Relaxed structures: Pd2AuSi4

Films of Pd2AuSi4 were cut with (11-20) or (10-11) faces. Each has the bulk's composition, and bare surfaces. Indices refer to the conventional cell of the ordered crystal (R-3m). The in-plane lattice was held at the bulk's, and all atoms relaxed.

Pd2AuSi4 (R-3m), relaxed in PBEsol:
{"group": "R-3m", "cell": {"a": 3.874, "c": 26.1}, "sites": [["Au", "3a", 0, 0, 0], ["Pd", "6c", 0, 0, 0.1023], ["Si", "6c", 0, 0, 0.1953], ["Si", "6c", 0, 0, 0.3874]]}

The (11-20) surface of Pd2AuSi4 (R-3m), 9.7 Å film, relaxed in r2SCAN:
35
Lattice="9.0526 0.0163 0 -1.6769 6.5122 0 0 0 20.7524" pbc="T T F"
Pd 5.405 2.619 6.532
Pd 1.97 3.909 6.532
Si 6.918 0.667 6.62
Si 3.072 1.674 6.644
Si 4.304 4.855 6.644
Si 0.458 5.861 6.62
Au -0.838 3.256 6.933
Au 0 0 7.834
Si 1.051 2.423 8.254
Si 6.324 4.105 8.254
Si 4.911 1.356 8.439
Si 2.465 5.173 8.439
Pd 2.568 0.432 8.881
Pd 4.807 6.097 8.881
Si 8.069 0.781 10.376
Si 3.435 2.031 10.376
Pd 5.608 2.858 10.376
Au -0.838 3.256 10.376
Pd 1.767 3.671 10.376
Si 3.94 4.498 10.376
Si -0.693 5.747 10.376
Pd 2.568 0.432 11.871
Pd 4.807 6.097 11.871
Si 4.911 1.356 12.313
Si 2.465 5.173 12.313
Si 1.051 2.423 12.498
Si 6.324 4.105 12.498
Au 0 0 12.919
Au -0.838 3.256 13.819
Si 6.918 0.667 14.132
Si 3.072 1.674 14.108
Si 4.304 4.855 14.108
Si 0.458 5.861 14.132
Pd 5.405 2.619 14.22
Pd 1.97 3.909 14.22

The (11-20) surface of Pd2AuSi4 (R-3m), 9.7 Å film, relaxed in PBEsol:
35
Lattice="8.9836 0.0039 0 -1.673 6.4973 0 0 0 20.7524" pbc="T T F"
Si 6.903 0.715 6.634
Si 3.031 1.646 6.646
Pd 5.368 2.638 6.57
Pd 1.943 3.863 6.57
Si 4.279 4.855 6.646
Si 0.408 5.786 6.634
Au -0.837 3.249 6.919
Au 0 0 7.856
Si 1.009 2.427 8.34
Si 6.302 4.074 8.34
Si 4.826 1.319 8.422
Si 2.484 5.182 8.422
Pd 2.531 0.395 8.887
Pd 4.78 6.106 8.887
Si 8.032 0.786 10.376
Si 3.252 2.059 10.376
Pd 5.552 2.624 10.376
Au -0.837 3.249 10.376
Pd 1.759 3.877 10.376
Si 4.058 4.442 10.376
Si -0.721 5.715 10.376
Pd 2.531 0.395 11.865
Pd 4.78 6.106 11.865
Si 4.826 1.319 12.331
Si 2.484 5.182 12.331
Si 1.009 2.427 12.412
Si 6.302 4.074 12.412
Au 0 0 12.896
Au -0.837 3.249 13.834
Si 6.903 0.715 14.118
Si 3.031 1.646 14.106
Si 4.279 4.855 14.106
Si 0.408 5.786 14.118
Pd 5.368 2.638 14.183
Pd 1.943 3.863 14.183

The (10-11) surface of Pd2AuSi4 (R-3m), 10.0 Å film, relaxed in r2SCAN:
21
Lattice="9.0526 0.014 0 -0.8384 3.7909 0 0 0 22.2414" pbc="T T F"
Si 3.481 0.77 7.036
Si 6.615 3.451 6.96
Pd 5.763 1.275 7.59
Pd 1.9 2.408 7.964
Au 8.303 1.836 8.195
Si 4.209 2.919 8.45
Si 1.094 0.242 8.895
Si 6.463 1.429 9.99
Si 2.437 2.527 10.332
Pd 4.721 3.032 10.945
Au 7.37 3.618 11.121
Pd 1.804 0.399 11.296
Si 4.088 0.904 11.91
Si 0.062 2.002 12.251
Si 5.431 3.189 13.346
Si 2.316 0.512 13.792
Au 7.274 1.609 14.047
Pd 4.624 1.023 14.277
Pd 0.762 2.157 14.652
Si 3.044 2.661 15.205
Si 8.124 3.785 15.282

The (10-11) surface of Pd2AuSi4 (R-3m), 10.0 Å film, relaxed in PBEsol:
21
Lattice="8.9836 0.0033 0 -0.8365 3.7822 0 0 0 22.2414" pbc="T T F"
Si 3.434 0.76 7.043
Si 6.59 3.441 6.989
Pd 5.717 1.264 7.568
Pd 1.884 2.4 7.969
Au 8.239 1.822 8.218
Si 4.193 2.911 8.461
Si 1.088 0.241 8.922
Si 6.408 1.417 9.981
Si 2.397 2.514 10.333
Pd 4.686 3.02 10.926
Au 7.309 3.6 11.121
Pd 1.785 0.395 11.315
Si 4.074 0.901 11.908
Si 0.063 1.998 12.26
Si 5.383 3.174 13.319
Si 2.278 0.504 13.781
Au 7.216 1.596 14.024
Pd 4.587 1.015 14.273
Pd 0.754 2.15 14.673
Si 3.037 2.655 15.199
Si 8.028 3.759 15.252
